Relaxed point defects in SrBi2Ta2O9 (Cmc21)

Each is one defect in a periodic cell, named by the atoms that it adds and removes. Nearby atoms may have rearranged, and its site needn't be the most stable one. Unless it was free, the lattice is the bulk crystal's, which may come from another functional.

Bi in place of one O atom (Bi17O71Sr8Ta16, charge +2, atomic moments summing to 0.8 μB), loosely relaxed in r2SCAN:
112
Lattice="0 0 -11.1166 0 11.1051 -5.5583 12.5642 -2.7763 0" pbc="T T T"
O 10.393 8.398 -15.504
O 1.735 8.386 -15.402
O 6.404 8.373 -15.159
O 12.554 3.951 -14.089
O 8.643 4.575 -14.14
O 3.994 7.206 -14.108
Ta 10.512 4.165 -13.995
Sr 12.556 6.862 -13.993
Ta 2.127 6.973 -14.048
Bi 5.089 4.105 -13.502
Bi 7.682 6.721 -13.483
Bi 5.16 9.306 -13.531
O 2.07 5.48 -12.772
O 10.45 2.712 -12.721
O 10.344 8.262 -12.726
O 1.661 2.733 -12.615
O 10.864 5.514 -12.622
O 1.726 8.281 -12.645
O 6.349 2.691 -12.349
O 6.357 5.426 -12.317
O 6.424 8.119 -12.233
O 3.934 3.832 -11.384
Sr 12.488 -1.426 -11.334
O 8.638 1.023 -11.348
O 12.558 1.658 -11.293
Ta 2.098 4.217 -11.294
O 8.638 6.511 -11.3
O 3.956 9.282 -11.345
O 0.008 9.979 -11.32
Ta 10.494 1.38 -11.217
Ta 10.473 6.938 -11.219
Sr 0.013 6.961 -11.205
Ta 2.128 9.717 -11.242
Bi 5.089 1.549 -10.942
Bi 7.544 -1.198 -10.814
Bi 7.574 4.29 -10.739
Bi 5.044 7.094 -10.714
O 2.052 0.128 -9.983
O 2.115 5.646 -9.972
O 10.469 2.836 -9.924
O 1.648 2.856 -9.864
O 1.722 8.41 -9.853
O 10.441 8.402 -9.934
O 10.88 0.017 -9.85
O 10.872 5.601 -9.844
O 6.309 0.169 -9.622
O 6.197 2.938 -9.629
O 6.313 5.649 -9.531
O 6.307 8.416 -9.546
O 8.547 -0.988 -8.62
Ta 1.672 1.469 -8.574
O 12.428 -1.743 -8.51
Ta 10.346 -1.374 -8.452
O 8.608 4.544 -8.527
O 0.019 6.754 -8.523
Ta 2.106 6.97 -8.454
O 3.97 7.298 -8.546
Sr 12.486 1.514 -8.438
Ta 10.455 4.207 -8.445
Sr 0.003 9.714 -8.424
Bi 5.085 4.187 -8.065
Bi 7.641 1.176 -7.987
Bi 7.608 6.788 -7.975
Bi 5.06 9.533 -8.008
Bi 4.271 1.038 -7.612
O 2.067 -0.03 -7.245
O 10.482 2.72 -7.171
O 2.093 5.479 -7.198
O 10.487 8.266 -7.158
O 10.832 -0.057 -7.091
O 1.581 2.751 -7.111
O 10.864 5.515 -7.069
O 1.735 8.292 -7.056
O 6.052 2.479 -7.014
O 6.547 -0.318 -6.879
O 6.318 5.459 -6.783
O 6.328 8.245 -6.793
O 8.606 1.056 -5.796
O 3.926 3.795 -5.753
O 8.624 6.522 -5.775
Ta 10.459 1.391 -5.672
O 12.534 1.618 -5.719
Ta 2.097 4.161 -5.69
Sr 0.007 6.94 -5.669
Ta 10.485 6.931 -5.657
O 12.552 7.164 -5.714
O 3.974 9.383 -5.731
Ta 2.138 9.718 -5.684
Sr 12.526 -1.382 -5.604
Bi 7.59 -1.254 -5.208
Bi 5.107 7.08 -5.227
Bi 7.674 4.405 -5.117
Bi 5.007 1.635 -4.808
O 2.185 0.102 -4.422
O 10.436 2.84 -4.378
O 2.072 5.631 -4.415
O 10.811 0.031 -4.29
O 1.714 2.812 -4.298
O 10.859 5.588 -4.295
O 6.324 0.05 -3.964
O 6.338 5.669 -3.99
O 6.428 2.952 -3.9
O 0.014 1.143 -2.965
Ta 10.428 -1.366 -2.881
Ta 2.055 1.412 -2.882
Sr 12.556 1.411 -2.909
O 8.597 -1.023 -2.837
O 3.944 1.787 -2.826
Bi 7.647 1.206 -2.397
O 2.081 -0.086 -1.633
O 10.887 -0.024 -1.526
O 6.261 -0.046 -1.238

Bi in place of one O atom (Bi17O71Sr8Ta16, charge +4, atomic moments summing to 0.8 μB), loosely relaxed in r2SCAN:
112
Lattice="0 0 -11.1166 0 11.1051 -5.5583 12.5642 -2.7763 0" pbc="T T T"
O 10.406 8.397 -15.485
O 1.769 8.36 -15.384
O 6.267 8.402 -15.13
O 12.553 3.962 -14.083
O 8.623 4.547 -14.146
Ta 10.488 4.162 -13.98
Sr 12.54 6.849 -13.983
Ta 2.045 6.929 -14.01
O 3.979 7.115 -14.006
Bi 5.087 4.22 -13.643
Bi 7.679 6.753 -13.465
Bi 4.892 9.063 -13.511
O 10.479 2.693 -12.713
O 1.974 5.485 -12.712
O 10.41 8.247 -12.738
O 1.677 2.715 -12.604
O 10.853 5.491 -12.61
O 1.736 8.284 -12.636
O 6.347 2.756 -12.48
O 6.349 5.452 -12.337
O 6.341 8.144 -12.265
O 3.927 3.878 -11.51
Sr 12.498 -1.398 -11.295
O 8.59 1.038 -11.334
O 8.631 6.554 -11.321
O 3.952 9.258 -11.311
O 0.023 9.957 -11.319
Ta 10.443 1.368 -11.204
O 12.562 1.574 -11.227
Bi 4.959 1.752 -11.191
Ta 2.078 4.181 -11.246
Sr 0.003 6.916 -11.185
Ta 10.48 6.93 -11.208
Ta 2.102 9.698 -11.206
Bi 7.555 4.305 -10.771
Bi 7.364 -1.111 -10.746
Bi 5.006 7.095 -10.659
O 2.213 0.065 -9.896
O 10.458 2.83 -9.923
O 2.137 5.6 -9.921
O 10.47 8.392 -9.933
O 10.838 0.008 -9.83
O 1.794 2.782 -9.832
O 6.036 3.071 -9.781
O 10.875 5.591 -9.837
O 1.717 8.366 -9.834
O 6.088 0.358 -9.614
O 6.336 5.684 -9.505
O 6.292 8.43 -9.533
O 12.511 -1.691 -8.53
O 8.531 -0.93 -8.522
Ta 1.763 1.366 -8.489
O 8.613 4.55 -8.507
O 0.025 6.708 -8.497
O 3.978 7.275 -8.509
Ta 10.34 -1.381 -8.447
Sr 12.536 1.453 -8.446
Ta 10.457 4.194 -8.436
Ta 2.092 6.951 -8.424
Sr 0.007 9.712 -8.41
Bi 5.085 4.31 -8.141
Bi 4.75 0.985 -8.018
Bi 7.663 6.821 -7.961
Bi 5.017 9.538 -7.994
Bi 7.898 1.2 -7.838
O 2.145 -0.036 -7.171
O 10.455 2.685 -7.178
O 10.471 8.253 -7.156
O 10.856 -0.082 -7.085
O 6.037 2.529 -7.145
O 1.793 2.702 -7.09
O 2.123 5.473 -7.147
O 10.887 5.505 -7.052
O 1.722 8.289 -7.045
O 6.435 -0.123 -6.912
O 6.332 5.496 -6.795
O 6.354 8.277 -6.77
O 8.647 1.044 -5.799
O 12.558 1.575 -5.765
O 8.634 6.522 -5.771
O 3.983 9.318 -5.779
Ta 2.163 4.144 -5.658
Sr 0.021 6.927 -5.66
Ta 2.152 9.698 -5.663
O 0.015 9.96 -5.664
Sr 12.545 -1.4 -5.586
Ta 10.559 1.382 -5.648
O 3.992 3.832 -5.63
Ta 10.5 6.924 -5.648
Bi 5.106 7.07 -5.313
Bi 7.494 -1.228 -5.188
Bi 7.681 4.417 -5.147
Bi 4.919 1.644 -4.89
O 2.154 0.058 -4.37
O 10.485 2.824 -4.371
O 2.052 5.594 -4.369
O 10.841 0.023 -4.277
O 1.709 2.794 -4.295
O 10.849 5.577 -4.283
O 6.254 0.1 -3.975
O 6.355 2.919 -4.023
O 6.355 5.684 -4.01
O 8.576 -1.04 -2.966
Ta 10.418 -1.379 -2.876
O 0.013 1.143 -2.944
Ta 2.041 1.4 -2.866
Sr 12.556 1.389 -2.861
O 3.954 1.792 -2.917
Bi 7.606 1.219 -2.455
O 2.112 -0.066 -1.58
O 10.837 -0.046 -1.51
O 6.223 -0.009 -1.255

Bi in place of one O atom (Bi17O71Sr8Ta16, charge +6, atomic moments summing to 0.9 μB), loosely relaxed in r2SCAN:
112
Lattice="0 0 -11.1166 0 11.1051 -5.5583 12.5642 -2.7763 0" pbc="T T T"
O 10.417 8.382 -15.464
O 1.806 8.346 -15.372
O 6.291 8.47 -15.086
O 8.629 4.52 -14.14
O 0.012 6.731 -14.08
Ta 10.499 4.148 -13.971
Sr 12.546 6.817 -13.973
Ta 2.079 6.917 -13.977
O 3.996 7.198 -13.948
Bi 5.107 4.241 -13.625
Bi 7.65 6.799 -13.488
Bi 4.89 9.187 -13.487
O 10.537 2.672 -12.703
O 2.018 5.461 -12.683
O 10.348 8.213 -12.715
O 1.721 2.684 -12.597
O 10.861 5.468 -12.6
O 1.719 8.259 -12.603
O 6.298 2.711 -12.497
O 6.353 5.484 -12.318
O 6.327 8.198 -12.278
Bi 4.794 1.54 -11.544
O 3.969 3.831 -11.546
O 8.59 1.043 -11.383
Sr 12.51 -1.406 -11.265
O 12.562 7.156 -11.303
O 3.964 9.251 -11.287
Ta 10.424 1.349 -11.201
Ta 2.068 4.148 -11.202
O 0.051 4.281 -11.194
O 8.635 6.373 -11.236
Sr 0.006 6.877 -11.183
Ta 10.516 6.896 -11.191
Ta 2.107 9.663 -11.195
Bi 7.375 -1.065 -10.783
Bi 7.595 4.455 -10.718
Bi 5.009 7.103 -10.698
O 2.24 0.052 -9.884
O 10.477 2.813 -9.926
O 2.171 5.56 -9.896
O 10.453 8.364 -9.931
O 10.809 -0.009 -9.82
O 6.068 0.481 -9.843
O 1.902 2.735 -9.795
O 5.259 2.988 -9.805
O 10.92 5.564 -9.821
O 1.726 8.332 -9.819
O 6.286 5.639 -9.459
O 6.327 8.39 -9.521
O 8.642 4.586 -8.557
O 12.523 -1.702 -8.504
O 8.516 -0.908 -8.466
O 0.038 6.669 -8.467
O 4.001 7.205 -8.481
Ta 10.323 -1.401 -8.424
Ta 1.78 1.31 -8.436
Sr 12.545 1.411 -8.434
Ta 10.478 4.178 -8.424
Ta 2.084 6.941 -8.406
Sr 0.016 9.692 -8.388
Bi 4.905 1.294 -8.272
Bi 4.909 4.595 -7.975
Bi 5.004 9.49 -8.019
Bi 7.677 6.866 -7.904
Bi 8.027 1.23 -7.808
O 6.147 2.779 -7.4
O 2.154 -0.096 -7.158
O 10.398 2.641 -7.189
O 10.457 8.238 -7.153
O 10.86 -0.107 -7.072
O 6.257 0.107 -7.068
O 1.819 2.67 -7.067
O 2.145 5.45 -7.136
O 10.89 5.476 -7.032
O 1.748 8.273 -7.03
O 6.314 5.615 -6.71
O 6.371 8.33 -6.74
O 8.644 0.998 -5.783
O 0.002 4.353 -5.774
O 8.641 6.535 -5.755
O 4.006 9.365 -5.798
O 4.014 3.862 -5.69
O 0.025 9.945 -5.657
Sr 12.549 -1.424 -5.581
Ta 10.591 1.369 -5.627
Ta 2.168 4.138 -5.638
Sr 0.044 6.93 -5.626
Ta 10.516 6.916 -5.63
Ta 2.159 9.69 -5.64
Bi 5.11 7.157 -5.242
Bi 7.525 -1.23 -5.118
Bi 7.687 4.444 -5.131
Bi 4.912 1.625 -4.925
O 2.12 0.029 -4.368
O 10.497 2.806 -4.367
O 10.869 0.009 -4.272
O 1.724 2.78 -4.291
O 2.088 5.573 -4.339
O 10.85 5.562 -4.272
O 6.337 2.921 -4.052
O 6.246 0.11 -4.024
O 6.372 5.719 -3.962
O 8.58 -1.054 -3.065
O 3.966 1.716 -2.951
Ta 10.437 -1.397 -2.872
O 0.003 1.128 -2.942
Ta 2.019 1.371 -2.872
Sr 0.015 4.161 -2.836
Bi 7.613 1.286 -2.51
O 2.113 -0.078 -1.576
O 10.833 -0.07 -1.503
O 6.252 -0.031 -1.363

Bi in place of one Ta atom (Bi17O72Sr8Ta15, charge -2), loosely relaxed in r2SCAN:
112
Lattice="0 0 -11.1166 0 11.1051 -5.5583 12.5642 -2.7763 0" pbc="T T T"
O 10.317 8.455 -15.574
O 1.713 8.452 -15.351
O 6.28 8.415 -15.113
O 12.512 3.924 -14.11
O 3.942 7.341 -14.054
Ta 10.434 4.181 -13.99
O 8.596 4.617 -14.045
Ta 2.1 6.948 -13.998
Sr 0.008 9.679 -13.924
Bi 5.08 3.997 -13.536
Bi 7.548 6.773 -13.535
Bi 4.997 9.508 -13.501
O 2.107 5.36 -12.869
O 2.229 10.517 -12.928
O 10.377 2.666 -12.785
O 10.349 8.213 -12.76
O 1.745 2.639 -12.578
O 10.848 5.478 -12.579
O 1.656 8.076 -12.495
O 6.365 2.713 -12.351
O 6.283 5.468 -12.339
O 6.295 8.229 -12.315
O 8.622 0.969 -11.365
O 12.508 1.672 -11.383
O 3.98 3.824 -11.282
Ta 2.134 4.167 -11.252
O 8.601 6.598 -11.322
O 12.542 7.204 -11.319
Ta 10.48 1.383 -11.214
Sr 12.523 4.152 -11.152
Ta 10.458 6.941 -11.217
O 3.977 9.257 -11.232
Ta 2.125 9.682 -11.236
Sr 0.032 1.4 -11.136
Bi 7.611 4.376 -10.782
Bi 7.575 -1.229 -10.723
Bi 5.09 1.581 -10.678
Bi 5.038 7.107 -10.731
O 2.232 0.197 -10.314
O 2.104 5.725 -10.062
O 10.391 2.882 -9.99
O 10.45 8.437 -9.98
O 1.59 3.006 -9.861
O 10.845 0.092 -9.812
O 10.831 5.624 -9.816
O 1.637 8.408 -9.786
O 6.302 0.073 -9.574
O 6.451 2.917 -9.599
O 6.328 5.665 -9.566
O 6.307 8.421 -9.538
O 12.404 -1.745 -8.573
O 8.584 -0.983 -8.567
O 4.418 1.822 -8.513
O 12.512 3.889 -8.542
O 8.611 4.578 -8.528
Ta 2.089 6.951 -8.468
O 3.937 7.309 -8.54
Ta 10.474 -1.384 -8.415
Bi 2.274 1.394 -8.406
Sr 12.541 1.398 -8.375
Ta 10.454 4.179 -8.42
Sr 12.541 6.946 -8.403
Bi 7.561 1.168 -7.955
Bi 5.109 3.942 -8.017
Bi 7.568 6.777 -7.974
Bi 5.042 9.553 -7.971
O 10.38 2.652 -7.214
O 2.066 5.46 -7.223
O 10.451 8.199 -7.229
O 1.635 8.225 -7.059
O 10.843 -0.071 -7.022
O 10.86 5.466 -7.028
O 1.45 2.849 -6.887
O 6.265 -0.105 -6.76
O 6.294 8.217 -6.781
O 6.407 2.746 -6.726
O 6.303 5.49 -6.75
O 8.594 0.964 -5.768
O 3.939 3.774 -5.81
O 8.615 6.563 -5.789
O 3.95 9.257 -5.829
Ta 2.105 4.161 -5.663
O 12.548 7.201 -5.738
Ta 2.112 9.695 -5.709
Sr 12.53 -1.376 -5.583
Ta 10.449 1.408 -5.636
O 12.458 1.734 -5.621
Sr 0.004 6.968 -5.603
Ta 10.458 6.957 -5.645
Bi 7.545 -1.216 -5.192
Bi 5.079 1.572 -5.204
Bi 7.55 4.349 -5.215
Bi 5.044 7.11 -5.231
O 2.127 0.187 -4.578
O 2.09 5.731 -4.463
O 10.287 2.915 -4.423
O 10.838 5.641 -4.255
O 10.824 0.077 -4.242
O 1.711 2.908 -4.204
O 6.281 0.094 -4.006
O 6.319 2.885 -3.999
O 6.265 5.637 -3.984
O 8.611 -1.036 -2.969
O 0.006 1.142 -2.991
O 3.97 1.734 -3.031
Ta 10.462 -1.375 -2.867
Ta 2.121 1.384 -2.911
Sr 0.003 4.173 -2.849
Bi 7.573 1.197 -2.383
O 2.128 -0.224 -1.832
O 10.871 -0.097 -1.472
O 6.296 -0.117 -1.233

Bi in place of one Ta atom (Bi17O72Sr8Ta15, charge -1, atomic moments summing to 0.9 μB), loosely relaxed in r2SCAN:
112
Lattice="0 0 -11.1166 0 11.1051 -5.5583 12.5642 -2.7763 0" pbc="T T T"
O 10.378 8.448 -15.562
O 1.717 8.446 -15.359
O 6.286 8.421 -15.111
O 12.529 3.927 -14.106
O 8.599 4.593 -14.062
O 3.945 7.339 -14.066
Ta 10.439 4.177 -13.992
Ta 2.103 6.957 -14.003
Sr 12.562 6.899 -13.933
Bi 5.07 3.997 -13.541
Bi 7.548 6.765 -13.528
Bi 5.009 9.52 -13.506
O 10.397 2.663 -12.783
O 2.111 5.385 -12.848
O 10.388 8.213 -12.766
O 1.738 2.654 -12.582
O 10.851 5.476 -12.585
O 1.67 8.134 -12.528
O 6.339 2.698 -12.343
O 6.278 5.461 -12.333
O 6.298 8.233 -12.317
O 8.623 0.979 -11.353
O 12.524 1.665 -11.369
O 3.964 3.808 -11.286
Ta 2.125 4.175 -11.255
O 8.604 6.579 -11.321
O 12.546 7.194 -11.309
O 3.965 9.278 -11.259
Sr 0.017 1.392 -11.167
Ta 10.478 1.382 -11.217
Sr 12.537 4.159 -11.164
Ta 10.457 6.936 -11.218
Ta 2.115 9.69 -11.224
Bi 7.587 4.363 -10.761
Bi 7.565 -1.224 -10.736
Bi 5.074 1.564 -10.717
Bi 5.029 7.118 -10.737
O 2.213 0.192 -10.264
O 2.109 5.718 -10.05
O 10.413 2.878 -9.987
O 10.446 8.434 -9.981
O 10.863 0.079 -9.817
O 1.595 2.983 -9.85
O 10.839 5.621 -9.82
O 1.66 8.416 -9.791
O 6.296 0.083 -9.565
O 6.383 2.895 -9.574
O 6.302 5.654 -9.553
O 6.306 8.418 -9.541
O 12.481 -1.727 -8.551
O 8.606 -0.993 -8.551
O 4.295 1.793 -8.5
O 12.529 3.902 -8.54
O 8.61 4.564 -8.532
Ta 2.094 6.947 -8.462
O 3.94 7.314 -8.539
Ta 10.468 -1.381 -8.428
Bi 2.197 1.401 -8.439
Sr 12.539 1.408 -8.378
Ta 10.455 4.18 -8.428
Sr 12.543 6.945 -8.405
Bi 7.564 1.192 -7.954
Bi 5.082 3.977 -8.001
Bi 7.564 6.779 -7.971
Bi 5.035 9.549 -7.971
O 2.192 -0.464 -7.349
O 10.403 2.655 -7.216
O 2.083 5.446 -7.227
O 10.453 8.205 -7.223
O 1.651 8.226 -7.05
O 10.856 -0.076 -7.032
O 10.858 5.469 -7.033
O 1.505 2.792 -6.918
O 6.271 -0.097 -6.764
O 6.293 5.483 -6.756
O 6.299 8.225 -6.777
O 6.369 2.73 -6.746
O 8.603 0.979 -5.773
O 3.938 3.781 -5.796
O 8.615 6.57 -5.779
O 3.95 9.275 -5.819
O 12.493 1.699 -5.665
Ta 2.106 4.163 -5.658
Ta 10.46 6.946 -5.651
O 12.555 7.191 -5.742
Ta 2.108 9.693 -5.71
Sr 12.529 -1.385 -5.584
Ta 10.454 1.397 -5.646
Sr -0.001 6.957 -5.61
Bi 7.544 -1.217 -5.194
Bi 5.066 1.561 -5.196
Bi 7.552 4.349 -5.207
Bi 5.041 7.115 -5.219
O 2.124 0.175 -4.551
O 2.101 5.716 -4.46
O 10.341 2.903 -4.426
O 10.831 0.073 -4.251
O 10.841 5.632 -4.261
O 1.71 2.898 -4.215
O 6.281 0.092 -4.001
O 6.314 2.882 -3.999
O 6.265 5.637 -3.984
O 8.608 -1.029 -2.966
O 0.005 1.144 -2.984
O 3.965 1.738 -3.019
Ta 10.457 -1.375 -2.871
Ta 2.115 1.39 -2.904
Sr -0.001 4.174 -2.85
Bi 7.572 1.2 -2.387
O 2.125 -0.205 -1.8
O 10.868 -0.091 -1.478
O 6.286 -0.108 -1.222

Bi in place of one Sr atom (Bi37O162Sr17Ta36, charge +1), loosely relaxed in r2SCAN:
252
Lattice="12.5642 8.3288 0 12.5642 -8.3288 0 0 0 -16.6749" pbc="T T T"
Bi 12.563 -6.985 -16.507
Bi 7.54 -1.214 -16.3
Bi 17.588 -1.214 -16.3
Bi 5.048 1.553 -16.331
Bi 20.079 1.553 -16.332
Bi 7.528 4.33 -16.305
Bi 17.6 4.33 -16.306
O 2.135 0.139 -15.579
O 22.994 0.14 -15.58
O 10.448 -2.724 -15.508
O 14.681 -2.724 -15.509
O 10.453 2.856 -15.521
O 14.675 2.856 -15.521
O 10.93 -5.534 -15.41
O 14.198 -5.535 -15.41
O 10.858 0.046 -15.396
O 14.271 0.046 -15.396
O 10.869 5.628 -15.398
O 14.259 5.628 -15.398
O 6.303 -2.691 -15.101
O 18.825 -2.691 -15.102
O 6.271 0.088 -15.106
O 18.858 0.088 -15.106
O 6.299 2.866 -15.114
O 18.829 2.865 -15.114
O 12.564 -7.251 -14.23
O 12.564 -1.627 -14.087
O 8.614 -1.017 -14.105
O 16.514 -1.017 -14.105
O 3.973 1.767 -14.093
O 21.156 1.767 -14.093
O 12.564 3.93 -14.09
O 8.618 4.55 -14.116
O 16.511 4.549 -14.116
Sr 12.564 -4.131 -13.979
Ta 10.463 -1.377 -14.002
Ta 14.666 -1.376 -14.002
Ta 2.157 1.397 -13.985
Sr 12.564 1.395 -13.984
Ta 22.971 1.397 -13.984
Ta 10.461 4.174 -14.008
Ta 14.667 4.174 -14.008
Sr 12.564 6.906 -13.971
Bi 7.518 -4.321 -13.524
Bi 17.61 -4.321 -13.523
Bi 5.033 -1.561 -13.523
Bi 20.095 -1.561 -13.523
Bi 7.538 1.214 -13.519
Bi 17.59 1.214 -13.519
O 2.096 -0.096 -12.769
O 23.032 -0.096 -12.769
O 10.458 -2.868 -12.742
O 14.67 -2.868 -12.743
O 10.452 2.694 -12.743
O 14.676 2.693 -12.743
O 10.897 -5.63 -12.633
O 14.231 -5.63 -12.633
O 10.864 -0.063 -12.614
O 14.265 -0.063 -12.614
O 10.864 5.489 -12.612
O 14.264 5.489 -12.612
O 6.296 -2.866 -12.324
O 18.832 -2.866 -12.324
O 6.267 -0.09 -12.325
O 18.861 -0.09 -12.325
O 6.306 2.691 -12.327
O 18.822 2.69 -12.327
O 8.628 -4.563 -11.349
O 16.5 -4.563 -11.349
O 12.564 -3.928 -11.306
O 3.946 -1.761 -11.337
O 21.182 -1.762 -11.336
O 8.616 1.006 -11.331
O 16.512 1.006 -11.331
O 12.564 1.625 -11.305
O 12.564 7.18 -11.306
Sr 12.564 -6.958 -11.167
Ta 10.469 -4.174 -11.222
Ta 14.659 -4.174 -11.222
Sr 12.564 -1.396 -11.2
Ta 10.464 1.374 -11.224
Ta 14.665 1.375 -11.224
Sr 12.564 4.144 -11.203
Ta 10.466 6.915 -11.218
Ta 14.663 6.915 -11.218
Bi 7.537 -1.21 -10.736
Bi 17.59 -1.21 -10.736
Bi 5.034 1.563 -10.741
Bi 20.094 1.563 -10.741
Bi 7.539 4.338 -10.735
Bi 17.588 4.338 -10.735
O 10.447 -2.704 -9.961
O 14.682 -2.704 -9.961
O 2.113 0.086 -9.979
O 23.015 0.086 -9.978
O 10.451 2.854 -9.958
O 14.677 2.854 -9.959
O 10.868 -5.504 -9.842
O 14.26 -5.504 -9.841
O 10.865 0.051 -9.835
O 14.264 0.051 -9.835
O 10.866 5.606 -9.835
O 14.262 5.606 -9.835
O 6.297 -2.684 -9.545
O 18.831 -2.684 -9.545
O 6.269 0.094 -9.543
O 18.86 0.094 -9.543
O 6.3 2.87 -9.545
O 18.828 2.87 -9.545
O 3.95 1.768 -8.554
O 21.178 1.768 -8.554
O 12.564 -7.189 -8.525
O 12.564 -1.636 -8.524
O 8.617 -1.009 -8.547
O 16.511 -1.009 -8.547
O 12.564 3.918 -8.523
O 8.619 4.546 -8.548
O 16.51 4.546 -8.548
Ta 10.461 -6.933 -8.448
Ta 14.668 -6.933 -8.448
Sr 12.564 -4.16 -8.42
Ta 10.464 -1.377 -8.441
Ta 14.664 -1.377 -8.441
Sr 12.564 1.393 -8.424
Ta 10.465 4.172 -8.441
Ta 14.663 4.172 -8.441
Sr 12.564 6.946 -8.416
Bi 7.537 -4.341 -7.957
Bi 17.591 -4.341 -7.957
Bi 5.025 -1.565 -7.959
Bi 20.102 -1.565 -7.959
Bi 7.537 1.212 -7.958
Bi 17.591 1.212 -7.958
O 10.451 -2.863 -7.181
O 14.677 -2.864 -7.182
O 2.118 -0.096 -7.197
O 23.01 -0.096 -7.197
O 10.448 2.69 -7.176
O 14.68 2.69 -7.176
O 10.861 -5.617 -7.056
O 14.267 -5.617 -7.056
O 10.866 -0.059 -7.052
O 14.262 -0.06 -7.052
O 10.868 5.49 -7.054
O 14.261 5.49 -7.053
O 6.296 -2.872 -6.763
O 18.832 -2.872 -6.763
O 6.266 -0.095 -6.764
O 18.862 -0.095 -6.764
O 6.298 2.682 -6.762
O 18.831 2.682 -6.762
O 8.615 -4.554 -5.767
O 16.513 -4.554 -5.767
O 3.948 -1.781 -5.77
O 21.18 -1.781 -5.77
O 8.619 1.002 -5.76
O 16.509 1.002 -5.76
Ta 10.464 -4.184 -5.665
Ta 14.664 -4.184 -5.665
O 12.564 -3.933 -5.745
Ta 10.466 1.376 -5.664
Ta 14.663 1.376 -5.664
O 12.564 1.631 -5.736
Ta 10.463 6.929 -5.667
Ta 14.665 6.93 -5.667
O 12.564 7.18 -5.742
Sr 12.564 -6.953 -5.644
Sr 12.564 -1.408 -5.647
Sr 12.564 4.158 -5.64
Bi 7.539 -1.212 -5.19
Bi 17.589 -1.212 -5.19
Bi 5.019 1.564 -5.178
Bi 20.109 1.564 -5.178
Bi 7.538 4.339 -5.188
Bi 17.59 4.339 -5.188
O 10.45 -2.693 -4.409
O 14.679 -2.693 -4.409
O 2.128 0.091 -4.423
O 23 0.091 -4.423
O 10.449 2.857 -4.392
O 14.678 2.857 -4.392
O 10.863 -5.491 -4.264
O 14.265 -5.491 -4.264
O 10.872 0.051 -4.271
O 14.256 0.051 -4.271
O 10.866 5.611 -4.269
O 14.263 5.611 -4.269
O 6.301 -2.689 -3.989
O 18.827 -2.689 -3.989
O 6.266 0.086 -3.984
O 18.862 0.086 -3.984
O 6.296 2.867 -3.984
O 18.832 2.867 -3.985
O 12.564 -7.207 -3.011
O 12.564 -1.645 -2.952
O 8.618 -1.007 -2.988
O 16.511 -1.008 -2.988
O 3.934 1.785 -2.984
O 21.195 1.785 -2.985
O 12.564 3.924 -2.958
O 8.624 4.558 -2.974
O 16.504 4.558 -2.974
Ta 10.478 -6.942 -2.884
Ta 14.651 -6.942 -2.883
Sr 12.564 -4.173 -2.863
Ta 10.465 -1.376 -2.899
Ta 14.663 -1.376 -2.898
Sr 12.564 1.398 -2.86
Ta 10.468 4.18 -2.886
Ta 14.66 4.18 -2.886
Sr 12.564 6.955 -2.865
Bi 7.539 -4.341 -2.418
Bi 17.589 -4.341 -2.418
Bi 5.044 -1.56 -2.419
Bi 20.083 -1.56 -2.419
Bi 7.546 1.212 -2.413
Bi 17.582 1.212 -2.413
O 2.153 -0.136 -1.673
O 22.975 -0.136 -1.672
O 10.439 -2.891 -1.639
O 14.689 -2.891 -1.64
O 10.454 2.693 -1.62
O 14.674 2.693 -1.62
O 10.905 -5.663 -1.46
O 14.223 -5.663 -1.46
O 10.86 -0.07 -1.494
O 14.269 -0.071 -1.494
O 10.895 5.5 -1.475
O 14.233 5.5 -1.475
O 6.306 -2.866 -1.209
O 18.822 -2.866 -1.209
O 6.271 -0.084 -1.209
O 18.857 -0.084 -1.209
O 6.3 2.684 -1.216
O 18.829 2.684 -1.216
O 8.632 -4.576 -0.208
O 16.496 -4.576 -0.208
O 12.564 -3.903 -0.193
O 3.972 -1.76 -0.186
O 21.156 -1.76 -0.185
O 8.613 1.006 -0.213
O 16.515 1.006 -0.213
O 12.564 1.615 -0.183
Ta 10.468 -4.17 -0.128
Ta 14.659 -4.17 -0.128
Ta 2.139 -1.403 -0.124
Sr 12.564 -1.387 -0.082
Ta 22.989 -1.403 -0.124
Ta 10.461 1.372 -0.112
Ta 14.668 1.372 -0.112
Sr 12.564 4.129 -0.077
O 12.564 7.323 -0.146
